Relaxed structures from a DFT study of interstitial H in amorphous InGaZnO4 of low density (4.75 g/cm³)

They can include metastable forms and reference structures, such as a clean host or a free molecule. Learned potentials proposed many of the starting structures, and made any amorphous part.

A periodic cell (Ga24HIn24O96Zn24, charge +1), relaxed in HSE06:
169
Lattice="13.6523 0 0 0 13.6523 0 0 0 13.6523" pbc="T T T"
O 5.979 0.536 0.145
Zn 7.847 5.125 0.205
In 11.05 9.589 0.274
In 12.809 12.786 0.274
O 9.73 5.063 0.621
O 1.702 6.522 0.637
O 12.714 10.731 0.624
O 11.508 7.674 0.678
In 2.031 1.853 0.812
O 8.856 9.603 0.813
Zn 9.477 13.501 1.045
O 7.522 6.998 1.074
In 5.346 7.743 1.15
O 6.682 3.921 1.164
Ga 0.587 5.169 1.22
Ga 7.457 10.767 1.301
O 4.102 2.078 1.48
O 1.752 3.768 1.507
O 3.525 8.766 1.501
O 11.333 13.603 1.5
Zn 4.934 0.201 1.76
Ga 2.041 7.75 1.953
O 0.458 8.596 2.109
O 8.302 12.158 2.058
O 3.716 12.452 2.127
O 6.115 9.928 2.262
Ga 13.612 10.397 2.293
Ga 9.861 4.925 2.419
O 13.61 12.36 2.43
O 9.009 1.048 2.541
In 4.004 10.459 2.577
O 13.404 5.785 2.737
Zn 8.399 7.141 2.749
In 12.306 7.603 2.667
O 1.666 1.296 2.843
Zn 10.759 1.718 2.754
Ga 6.501 4.321 2.916
O 1.807 10.71 3.03
In 1.891 12.917 3.026
In 3.328 3.266 3.12
O 10.77 3.577 3.111
O 10.386 6.617 3.064
O 6.21 0.4 3.219
O 5.545 7.419 3.2
O 8.108 5.196 3.339
O 12.107 9.764 3.27
Zn 12.067 13.064 3.341
Ga 7.933 13.453 3.314
O 4.757 4.816 3.367
O 2.454 6.686 3.447
Zn 6.682 8.943 3.828
O 12.224 1.293 3.997
Ga 4.194 6.507 4.047
In 0.412 2.286 4.248
O 6.861 3.163 4.335
O 1.899 3.755 4.447
O 8.384 8.08 4.375
Ga 5.899 1.618 4.5
In 0.864 5.574 4.516
O 4.106 1.992 4.683
O 3.774 10.044 4.697
Zn 11.23 3.839 4.937
Ga 2.057 10.672 4.887
In 10.221 7.05 5.141
O 12.257 7.478 5.058
Zn 12.483 9.576 5.117
O 2.1 12.541 5.106
O 8.157 12.938 5.052
O 13.134 4.041 5.184
O 11.398 12.59 5.157
In 7.905 4.595 5.542
O 6.323 9.441 5.642
O 4.054 7.197 5.749
O 9.936 5.047 5.803
O 0.71 9.932 5.754
Ga 9.704 12.305 5.78
Ga 4.581 8.984 6.002
O 0.317 1.109 6.066
In 11.877 0.704 6.245
O 5.91 0.946 6.224
Zn 7.559 7.867 6.244
O 0.969 6.348 6.41
Ga 4.21 1.764 6.534
O 11.351 2.654 6.556
O 6.932 6.064 6.633
Ga 1.566 13.473 6.601
O 9.406 10.787 6.71
Zn 13.266 3.282 6.919
O 9.463 7.843 6.858
O 9.686 0.119 7.041
O 12.105 9.442 7.041
Zn 7.486 10.336 6.978
In 7.559 0.187 7.117
In 13.013 7.452 7.129
O 8.177 3.316 7.167
O 2.835 0.946 7.38
O 4.97 3.167 7.42
In 2.56 7.337 7.448
Zn 10.04 3.624 7.622
O 3.861 9.02 7.679
In 0.346 10.313 7.812
O 6.986 12.012 7.836
O 0.933 12.321 7.867
O 7.003 8.714 8.131
Ga 6.667 3.054 8.163
O 0.892 8.386 8.253
In 10.75 10.502 8.287
O 0.455 3.078 8.544
O 11.607 6.559 8.465
Ga 9.96 7.413 8.507
O 12.155 0.619 8.553
Zn 4.175 4.396 8.688
O 2.843 5.715 8.653
In 6.783 6.557 8.662
Zn 10.284 0.066 8.852
O 7.217 1.444 8.906
Zn 1.924 1.74 8.945
Zn 5.215 9.099 9.118
O 11.103 3.747 9.215
O 12.55 11.067 9.189
O 6.203 4.488 9.302
Zn 1.358 4.704 9.254
O 8.759 6.348 9.429
O 10.153 8.938 9.52
Zn 12.467 2.381 9.597
O 9.657 11.902 9.59
In 13.335 12.872 9.624
O 2.999 3.158 9.739
In 7.324 11.455 9.726
Ga 11.726 5.332 9.878
O 5.45 7.308 10.018
O 1.164 0.458 10.25
O 5.45 10.628 10.264
O 13.479 5.27 10.382
O 9.981 0.822 10.572
In 8.106 1.408 10.821
H 5.882 13.439 10.811
Ga 9.533 9.494 11.13
O 6.789 13.235 11.067
Zn 6.385 4.186 11.199
Ga 9.043 6.249 11.242
O 7.977 10.367 11.291
O 13.337 2.604 11.432
O 10.774 5.728 11.438
Ga 3.132 3.263 11.536
In 10.393 12.56 11.528
Zn 5.684 6.994 11.831
O 12.415 13.009 11.79
Ga 0.763 1.163 11.881
Ga 0.127 4.34 11.944
O 1.971 4.622 12.031
O 7.46 5.681 11.993
Zn 6.065 10.183 11.988
O 7.257 2.686 12.068
O 9.187 7.916 12.109
O 10.656 10.522 12.144
O 4.751 3.717 12.198
O 2.469 1.823 12.421
O 8.862 13.274 12.884
O 6.292 8.571 13.008
Ga 7.049 12.995 12.988
Zn 2.991 5.805 13.12
Zn 11.295 5.936 13.398
O 4.708 6.418 13.354
O 13.006 4.899 13.503
Ga 8.052 8.26 13.5
O 6.458 11.381 13.519
O 0.637 0.516 13.609
In 5.702 2.557 13.633

A periodic cell (Ga24HIn24O96Zn24, charge +1), relaxed in r2SCAN:
169
Lattice="13.6523 0 0 0 13.6523 0 0 0 13.6523" pbc="T T T"
O 6.137 0.538 0.22
Zn 7.831 5.124 0.178
In 11.028 9.595 0.269
In 12.799 12.801 0.308
O 9.717 5.064 0.601
O 1.716 6.52 0.633
O 12.702 10.737 0.643
O 11.499 7.667 0.678
In 2.057 1.848 0.8
O 8.851 9.611 0.789
O 6.664 3.939 1.139
O 7.519 7 1.061
Zn 9.486 13.418 1.135
Ga 0.59 5.17 1.21
In 5.357 7.753 1.155
Ga 7.463 10.794 1.288
O 4.127 2.054 1.472
O 1.782 3.783 1.488
O 3.522 8.761 1.49
O 11.344 13.621 1.581
Zn 4.966 0.162 1.7
Ga 2.041 7.75 1.953
O 0.453 8.593 2.119
O 3.711 12.46 2.093
O 6.115 9.908 2.236
O 8.352 12.058 2.216
Ga 13.608 10.399 2.307
Ga 9.845 4.902 2.397
O 8.978 1.044 2.548
O 13.611 12.365 2.46
In 4.01 10.464 2.558
O 13.39 5.768 2.727
Zn 8.37 7.124 2.742
In 12.293 7.594 2.664
Zn 10.75 1.679 2.768
O 1.672 1.322 2.851
Ga 6.471 4.29 2.893
O 1.814 10.71 3.026
In 1.904 12.932 3.039
In 3.307 3.258 3.113
O 10.74 3.547 3.108
O 10.367 6.588 3.07
O 5.557 7.42 3.224
O 6.152 0.285 3.251
O 8.086 5.165 3.34
O 12.091 9.768 3.278
Ga 7.909 13.452 3.33
O 4.744 4.811 3.379
Zn 12.076 13.048 3.396
O 2.451 6.706 3.467
Zn 6.694 8.966 3.817
O 12.209 1.289 4.045
Ga 4.197 6.507 4.056
In 0.404 2.301 4.265
O 6.822 3.084 4.287
O 8.368 8.051 4.373
Ga 5.826 1.551 4.479
O 1.891 3.775 4.465
In 0.848 5.599 4.519
O 4.048 1.962 4.689
O 3.784 10.036 4.694
Zn 11.21 3.798 4.926
Ga 2.059 10.655 4.883
In 10.22 7.011 5.148
O 12.266 7.457 5.055
Zn 12.453 9.586 5.117
O 2.123 12.527 5.123
O 8.202 13.103 5.112
O 13.102 4.074 5.19
O 11.421 12.546 5.2
In 7.886 4.52 5.489
O 6.346 9.469 5.642
O 0.701 9.909 5.742
O 9.913 4.998 5.849
O 4.083 7.189 5.773
Ga 9.708 12.332 5.805
Ga 4.601 8.984 5.996
O 0.346 1.115 6.08
O 5.862 0.892 6.23
Zn 7.526 7.79 6.195
In 11.915 0.696 6.292
O 0.983 6.33 6.44
Ga 4.192 1.786 6.546
O 11.352 2.655 6.559
O 6.953 5.983 6.64
Ga 1.582 13.474 6.61
O 9.437 7.854 6.84
O 9.349 10.832 6.751
Zn 13.247 3.352 6.931
In 7.722 0.548 7.013
O 12.079 9.455 7.029
Zn 7.547 10.225 7.031
O 9.776 0.131 7.092
O 8.158 3.112 7.054
In 13.017 7.453 7.129
O 2.847 0.94 7.412
O 4.965 3.215 7.385
In 2.572 7.362 7.458
Zn 10.03 3.648 7.582
O 3.886 9.056 7.682
H 6.01 12.24 7.705
In 0.334 10.328 7.802
O 6.972 12.136 7.774
O 0.923 12.333 7.876
O 6.995 8.659 8.093
Ga 6.65 3.094 8.16
O 0.889 8.401 8.263
In 10.74 10.522 8.303
O 11.595 6.543 8.438
O 0.442 3.102 8.54
Ga 9.95 7.404 8.487
O 12.171 0.64 8.582
Zn 4.156 4.416 8.674
O 2.85 5.751 8.694
In 6.778 6.542 8.669
Zn 10.3 0.129 8.929
O 7.205 1.487 8.886
Zn 1.901 1.751 8.945
Zn 5.255 9.11 9.117
O 11.075 3.744 9.19
Zn 1.354 4.726 9.247
O 12.538 11.067 9.205
O 6.204 4.503 9.3
O 8.766 6.321 9.417
O 10.152 8.925 9.501
Zn 12.457 2.394 9.599
O 9.614 11.934 9.575
O 2.985 3.176 9.712
In 13.332 12.873 9.663
Ga 11.715 5.324 9.864
In 7.371 11.66 9.85
O 5.441 7.326 10.017
O 5.521 10.668 10.185
O 1.164 0.479 10.252
O 13.472 5.285 10.366
O 9.976 0.849 10.641
In 8.032 1.382 10.832
Ga 9.546 9.472 11.125
O 6.942 13.274 11.087
Zn 6.378 4.207 11.207
Ga 9.048 6.237 11.241
O 7.982 10.313 11.278
O 13.318 2.622 11.42
O 10.781 5.712 11.437
Ga 3.128 3.263 11.514
In 10.386 12.567 11.57
Zn 5.659 6.99 11.828
O 12.435 13.027 11.801
Ga 0.736 1.175 11.885
Ga 0.124 4.357 11.934
Zn 6.086 10.195 11.945
O 1.971 4.63 12.025
O 7.443 5.714 11.98
O 7.305 2.764 12.089
O 9.219 7.896 12.12
O 10.712 10.498 12.094
O 4.745 3.722 12.186
O 2.457 1.827 12.401
Ga 7.082 12.98 12.894
O 6.276 8.577 12.977
O 8.946 13.093 13.023
Zn 3.021 5.753 13.151
Zn 11.287 5.943 13.394
O 4.73 6.39 13.37
O 13 4.91 13.498
Ga 8.039 8.271 13.473
O 6.451 11.384 13.512
O 0.62 0.539 13.624
In 5.733 2.529 13.601

A periodic cell (Ga24HIn24O96Zn24, charge +1), relaxed in HSE06:
169
Lattice="13.6523 0 0 0 13.6523 0 0 0 13.6523" pbc="T T T"
O 6.109 0.543 0.211
Zn 7.837 5.129 0.183
In 11.033 9.595 0.251
In 12.801 12.805 0.297
O 9.722 5.069 0.611
O 1.702 6.52 0.64
O 12.681 10.751 0.644
O 11.501 7.683 0.679
In 2.044 1.846 0.818
O 8.851 9.617 0.785
O 6.668 3.932 1.141
O 7.514 7.01 1.052
In 5.346 7.76 1.137
Ga 0.585 5.169 1.222
Zn 9.493 13.414 1.152
Ga 7.46 10.795 1.288
O 4.112 2.063 1.477
O 1.75 3.766 1.507
O 3.519 8.769 1.493
O 11.359 13.631 1.564
Zn 4.96 0.172 1.718
Ga 2.036 7.756 1.949
O 0.452 8.602 2.099
O 3.711 12.452 2.109
O 6.109 9.926 2.238
O 8.341 12.06 2.215
Ga 13.603 10.4 2.298
Ga 9.859 4.907 2.403
O 13.618 12.357 2.456
O 9.006 1.018 2.59
In 4.005 10.462 2.562
Zn 10.772 1.694 2.746
O 13.401 5.792 2.738
Zn 8.381 7.116 2.73
In 12.297 7.608 2.66
O 1.665 1.296 2.853
Ga 6.482 4.294 2.893
O 1.811 10.706 3.034
In 1.904 12.917 3.037
In 3.32 3.265 3.108
O 10.76 3.556 3.102
O 10.377 6.595 3.067
O 5.545 7.427 3.193
O 6.172 0.316 3.251
O 8.097 5.163 3.333
O 12.106 9.759 3.281
Ga 7.913 13.438 3.348
O 4.752 4.812 3.367
O 2.454 6.699 3.449
Zn 12.091 13.065 3.387
Zn 6.685 8.966 3.811
O 12.229 1.296 4.038
Ga 4.197 6.511 4.037
In 0.422 2.285 4.268
O 6.829 3.108 4.298
O 1.899 3.764 4.446
O 8.361 8.046 4.362
Ga 5.844 1.573 4.483
In 0.867 5.582 4.513
O 4.069 1.982 4.688
O 3.782 10.045 4.694
Zn 11.238 3.808 4.921
Ga 2.06 10.662 4.886
In 10.213 7.02 5.138
O 12.239 7.48 5.071
Zn 12.473 9.583 5.125
O 2.118 12.531 5.121
O 8.183 13.052 5.125
O 13.134 4.054 5.191
O 11.406 12.577 5.204
In 7.902 4.531 5.493
O 6.339 9.457 5.64
O 4.075 7.194 5.748
O 9.924 5.007 5.814
O 0.705 9.936 5.758
Ga 9.708 12.333 5.821
Ga 4.593 8.98 5.989
O 0.343 1.101 6.08
O 5.868 0.894 6.221
Zn 7.518 7.778 6.186
In 11.914 0.7 6.283
O 0.975 6.374 6.4
Ga 4.195 1.777 6.539
O 11.36 2.648 6.553
O 6.949 5.977 6.638
Ga 1.581 13.463 6.616
O 9.431 7.838 6.834
O 9.358 10.843 6.783
Zn 13.256 3.321 6.933
In 7.681 0.467 7.033
O 12.087 9.467 7.048
Zn 7.553 10.21 7.026
O 9.738 0.133 7.099
O 8.166 3.168 7.074
In 13.013 7.468 7.126
O 2.849 0.933 7.403
O 4.965 3.191 7.394
In 2.564 7.356 7.446
Zn 10.037 3.637 7.582
O 3.877 9.036 7.67
H 5.974 12.184 7.75
In 0.337 10.327 7.815
O 6.935 12.106 7.804
O 0.934 12.325 7.887
Ga 6.656 3.091 8.147
O 6.989 8.646 8.084
O 0.89 8.402 8.252
In 10.751 10.523 8.324
O 11.601 6.563 8.444
O 0.456 3.089 8.545
Ga 9.952 7.413 8.481
O 12.168 0.628 8.581
O 2.84 5.732 8.648
Zn 4.159 4.403 8.677
In 6.787 6.537 8.662
Zn 10.3 0.116 8.929
O 7.212 1.48 8.864
Zn 1.923 1.741 8.957
Zn 5.247 9.096 9.116
O 11.098 3.759 9.181
O 12.547 11.079 9.205
O 6.209 4.495 9.293
Zn 1.363 4.713 9.267
O 8.766 6.339 9.415
O 10.148 8.93 9.499
Zn 12.468 2.4 9.604
O 9.609 11.925 9.593
O 2.991 3.175 9.735
In 13.334 12.877 9.666
Ga 11.72 5.337 9.863
In 7.356 11.65 9.873
O 5.448 7.307 10.002
O 5.508 10.662 10.186
O 1.161 0.47 10.266
O 13.471 5.277 10.375
O 9.951 0.841 10.637
In 8.018 1.373 10.811
Ga 9.535 9.473 11.121
O 6.945 13.268 11.092
Zn 6.389 4.192 11.201
Ga 9.045 6.246 11.235
O 7.961 10.286 11.263
O 13.328 2.618 11.435
O 10.776 5.723 11.428
Ga 3.135 3.266 11.534
In 10.37 12.577 11.577
Zn 5.679 7.005 11.821
O 12.411 13.013 11.807
Ga 0.753 1.178 11.894
Ga 0.124 4.354 11.943
O 1.971 4.634 12.015
O 7.45 5.705 11.975
Zn 6.064 10.212 11.959
O 7.301 2.738 12.076
O 9.206 7.9 12.116
O 10.684 10.502 12.097
O 4.757 3.707 12.191
O 2.453 1.842 12.426
Ga 7.081 12.997 12.903
O 6.274 8.587 12.983
O 8.943 13.101 13.034
Zn 2.989 5.81 13.115
O 4.702 6.428 13.345
Zn 11.289 5.947 13.391
O 13.005 4.911 13.503
Ga 8.036 8.282 13.472
O 6.462 11.398 13.512
O 0.631 0.526 13.621
In 5.74 2.53 13.602

A periodic cell (Ga24HIn24O96Zn24, charge -1), relaxed in r2SCAN:
169
Lattice="13.6523 0 0 0 13.6523 0 0 0 13.6523" pbc="T T T"
O 0.609 0.493 0.126
Zn 7.856 5.106 0.118
In 11.032 9.577 0.198
O 6.236 0.522 0.38
O 1.777 6.466 0.534
In 12.723 12.832 0.499
O 9.74 5.042 0.579
O 11.538 7.658 0.608
In 2.089 1.818 0.742
O 12.674 10.737 0.661
O 8.894 9.529 0.796
O 7.542 6.984 0.996
In 5.392 7.801 1.028
O 6.698 3.932 1.117
Ga 0.64 5.139 1.14
Ga 7.5 10.722 1.244
Zn 9.327 13.453 1.231
O 1.813 3.747 1.449
O 3.527 8.757 1.395
O 4.146 2.007 1.459
O 11.209 13.559 1.728
Zn 5.035 0.161 1.831
Ga 2.063 7.72 1.843
O 0.472 8.564 2.012
O 6.123 9.817 2.128
O 3.741 12.445 2.066
O 8.306 11.985 2.231
Ga 13.616 10.362 2.289
Ga 9.849 4.898 2.385
In 4.047 10.438 2.481
O 13.425 5.738 2.65
Zn 8.476 7.217 2.642
In 12.331 7.567 2.611
O 13.542 12.333 2.562
O 8.927 0.886 2.85
O 1.699 1.303 2.833
Zn 10.663 1.62 2.921
Ga 6.504 4.368 2.86
O 1.817 10.699 2.938
In 1.889 12.909 2.944
O 10.435 6.583 3.003
In 3.334 3.207 3.084
O 10.703 3.509 3.103
O 5.558 7.351 3.085
O 4.74 4.782 3.313
O 8.109 5.262 3.28
O 12.167 9.717 3.32
O 6.202 0.204 3.398
O 2.445 6.681 3.368
Zn 11.963 12.939 3.52
Ga 7.914 13.188 3.567
Zn 6.687 8.851 3.78
Ga 4.195 6.485 3.95
O 12.195 1.215 4.103
In 0.394 2.265 4.209
O 6.882 3.217 4.29
O 8.498 8.168 4.259
O 1.915 3.724 4.428
In 0.87 5.549 4.443
Ga 5.999 1.635 4.47
O 4.156 1.951 4.647
O 3.825 10.004 4.582
Ga 2.127 10.636 4.792
Zn 11.196 3.882 4.913
O 12.324 7.424 5.029
O 2.137 12.515 5.034
O 13.114 4.023 5.103
In 10.228 7.126 5.083
Zn 12.612 9.521 5.139
O 11.376 12.494 5.348
O 8.151 12.63 5.287
In 7.895 4.765 5.491
O 6.328 9.392 5.544
O 4.06 7.145 5.667
O 0.889 9.79 5.723
O 9.959 5.132 5.756
Ga 4.636 8.946 5.921
O 0.394 1.166 6.072
Ga 9.722 12.172 6.132
O 6.003 1.027 6.225
In 11.843 0.739 6.287
O 1.013 6.178 6.392
Zn 7.676 8.296 6.369
Ga 4.31 1.813 6.483
O 11.343 2.729 6.543
O 7.026 6.311 6.545
Ga 1.498 13.418 6.492
O 9.571 8.004 6.822
Zn 13.271 3.332 6.876
O 12.32 9.413 7.048
O 9.657 0.195 7.108
O 8.17 3.515 7.143
In 13.086 7.361 7.098
In 7.491 0.023 7.221
O 4.956 3.27 7.335
O 2.974 0.779 7.412
In 2.662 7.21 7.355
O 9.507 10.903 7.406
Zn 10.019 3.681 7.612
O 3.858 9.004 7.582
O 0.871 12.289 7.736
In 0.696 10.165 7.816
H 3.498 0.167 8.033
Ga 6.67 3.111 8.087
O 1.022 8.182 8.234
O 7.034 8.716 8.248
O 6.803 12.106 8.267
O 11.628 6.514 8.4
O 12.237 0.743 8.47
O 0.484 3.123 8.5
Ga 10.021 7.465 8.459
In 11.23 10.442 8.518
In 6.797 6.562 8.595
Zn 7.808 10.505 8.56
O 2.873 5.66 8.681
O 7.147 1.505 8.799
Zn 4.186 4.338 8.77
Zn 10.323 0.254 8.885
Zn 1.747 1.71 9.131
Zn 5.178 9.091 9.077
O 11.099 3.749 9.194
Zn 1.323 4.769 9.207
O 6.186 4.497 9.291
O 8.807 6.377 9.352
O 13.163 10.682 9.429
In 13.185 12.735 9.519
Zn 12.481 2.41 9.554
O 10.406 8.867 9.598
In 5.133 12.532 9.565
O 3.067 2.98 9.702
O 10.993 12.21 9.658
Ga 11.716 5.334 9.855
O 5.356 7.253 9.899
O 0.967 0.361 10.262
O 5.093 10.542 10.31
O 13.471 5.254 10.364
O 9.753 0.815 10.587
O 8.053 10.465 10.555
In 7.786 1.263 10.754
Ga 9.511 9.569 11.038
Zn 6.34 4.204 11.205
Ga 9.056 6.287 11.172
O 6.521 13.331 11.176
O 13.265 2.561 11.402
O 10.78 5.739 11.418
Ga 3.099 3.103 11.51
In 10.436 12.738 11.642
Zn 5.679 7.073 11.708
Zn 6.399 10.308 11.651
Ga 0.136 4.272 11.903
O 7.474 5.716 11.925
Ga 0.435 0.955 11.953
O 1.983 4.54 11.959
O 9.213 7.975 12.021
O 7.256 2.737 12.059
O 10.545 10.617 12.143
O 12.462 13.273 12.056
O 4.685 3.662 12.219
O 2.301 1.702 12.337
O 6.375 8.625 12.801
Ga 7.048 13.001 12.887
Zn 3.088 5.677 13.038
O 8.914 13.216 13.048
O 4.754 6.439 13.247
Zn 11.307 5.911 13.365
Ga 8.068 8.237 13.415
O 6.656 11.296 13.373
O 13.021 4.867 13.459
In 5.769 2.484 13.602

A periodic cell (Ga24HIn24O96Zn24, charge -1), relaxed in HSE06:
169
Lattice="13.6523 0 0 0 13.6523 0 0 0 13.6523" pbc="T T T"
O 0.639 0.465 0.14
Zn 7.864 5.112 0.124
In 11.036 9.587 0.191
O 6.219 0.526 0.371
O 1.744 6.476 0.538
In 12.73 12.844 0.533
O 9.746 5.048 0.59
O 11.538 7.678 0.611
O 12.656 10.753 0.675
In 2.081 1.823 0.754
O 8.895 9.54 0.786
O 7.536 6.995 0.986
In 5.381 7.815 1.009
O 6.701 3.923 1.115
Ga 0.629 5.138 1.152
Ga 7.496 10.725 1.241
Zn 9.337 13.44 1.25
O 3.519 8.763 1.395
O 4.132 2.012 1.461
O 1.784 3.737 1.465
O 11.22 13.57 1.744
Zn 5.032 0.165 1.838
Ga 2.054 7.726 1.841
O 0.467 8.569 2.017
O 6.114 9.826 2.12
O 3.74 12.437 2.076
O 8.295 11.98 2.24
Ga 13.608 10.362 2.29
Ga 9.862 4.9 2.393
In 4.04 10.436 2.476
Zn 8.484 7.202 2.631
In 12.328 7.577 2.61
O 13.546 12.329 2.576
O 13.428 5.756 2.661
O 1.69 1.285 2.835
O 8.942 0.87 2.874
Zn 10.672 1.63 2.912
Ga 6.514 4.362 2.855
O 1.811 10.701 2.933
In 1.891 12.901 2.935
O 10.443 6.587 3
In 3.348 3.205 3.082
O 10.717 3.515 3.103
O 5.545 7.354 3.053
O 4.75 4.776 3.304
O 8.116 5.255 3.272
O 2.45 6.665 3.343
O 12.17 9.71 3.321
O 6.217 0.221 3.397
Zn 11.972 12.952 3.535
Ga 7.917 13.181 3.579
Zn 6.678 8.848 3.768
Ga 4.196 6.482 3.926
O 12.203 1.224 4.112
In 0.408 2.249 4.21
O 8.489 8.159 4.245
O 6.89 3.231 4.296
O 1.923 3.709 4.409
In 0.89 5.526 4.428
Ga 6.017 1.644 4.472
O 3.813 10.004 4.57
O 4.18 1.966 4.651
Ga 2.124 10.646 4.782
Zn 11.222 3.892 4.913
O 12.286 7.448 5.047
O 2.139 12.519 5.02
O 13.143 4.002 5.104
In 10.209 7.135 5.076
Zn 12.613 9.519 5.146
O 8.158 12.62 5.295
O 11.37 12.518 5.368
In 7.906 4.766 5.494
O 6.306 9.372 5.53
O 4.045 7.141 5.638
O 9.957 5.139 5.718
O 0.884 9.822 5.723
Ga 4.618 8.936 5.904
O 0.4 1.155 6.067
O 6.021 1.023 6.217
Ga 9.722 12.183 6.154
In 11.844 0.746 6.284
O 0.999 6.221 6.341
Zn 7.656 8.283 6.365
Ga 4.329 1.795 6.482
O 11.352 2.727 6.541
Ga 1.514 13.417 6.484
O 7.023 6.29 6.552
O 9.558 7.991 6.82
Zn 13.288 3.297 6.875
O 9.634 0.195 7.127
O 8.175 3.533 7.148
In 13.077 7.369 7.09
O 12.325 9.42 7.065
In 7.477 0.007 7.233
O 4.963 3.241 7.349
In 2.649 7.199 7.329
O 2.99 0.766 7.396
O 9.539 10.921 7.435
Zn 10.023 3.654 7.62
O 3.841 8.979 7.562
O 0.894 12.282 7.723
In 0.7 10.155 7.81
H 3.504 0.157 8.022
Ga 6.68 3.113 8.089
O 1.02 8.176 8.21
O 7.019 8.713 8.237
O 6.788 12.103 8.269
O 11.632 6.527 8.404
O 12.242 0.738 8.454
O 0.49 3.103 8.51
Ga 10.024 7.477 8.457
In 11.251 10.444 8.542
O 2.863 5.639 8.627
In 6.804 6.569 8.592
Zn 7.8 10.505 8.568
O 7.171 1.513 8.789
Zn 4.189 4.331 8.763
Zn 10.338 0.222 8.892
Zn 5.154 9.079 9.07
Zn 1.76 1.701 9.169
O 11.107 3.756 9.198
Zn 1.343 4.742 9.239
O 6.19 4.495 9.287
O 8.805 6.401 9.355
O 13.193 10.691 9.418
In 5.084 12.523 9.549
In 13.217 12.735 9.468
Zn 12.488 2.413 9.563
O 10.409 8.876 9.598
O 3.046 3.007 9.729
O 11.049 12.21 9.687
Ga 11.72 5.342 9.855
O 5.36 7.236 9.887
O 0.94 0.357 10.287
O 5.075 10.535 10.302
O 13.47 5.238 10.372
O 9.726 0.776 10.584
O 8.051 10.444 10.557
In 7.77 1.238 10.74
Ga 9.512 9.567 11.041
Zn 6.36 4.186 11.199
Ga 9.054 6.295 11.169
O 6.52 13.32 11.184
O 13.258 2.558 11.423
O 10.776 5.751 11.409
Ga 3.1 3.114 11.537
Zn 6.388 10.331 11.643
Zn 5.684 7.098 11.702
In 10.447 12.747 11.659
Ga 0.131 4.267 11.915
O 7.482 5.707 11.922
Ga 0.409 0.946 11.979
O 7.261 2.709 12.045
O 1.978 4.555 11.955
O 9.202 7.977 12.019
O 10.542 10.617 12.143
O 12.427 13.311 12.135
O 4.702 3.635 12.217
O 2.275 1.73 12.354
O 6.375 8.636 12.806
Ga 7.054 13.009 12.891
Zn 3.045 5.748 13.008
O 8.92 13.202 13.064
O 4.721 6.481 13.225
Zn 11.307 5.921 13.363
Ga 8.065 8.249 13.415
O 6.66 11.307 13.375
O 13.02 4.866 13.466
In 5.784 2.48 13.597
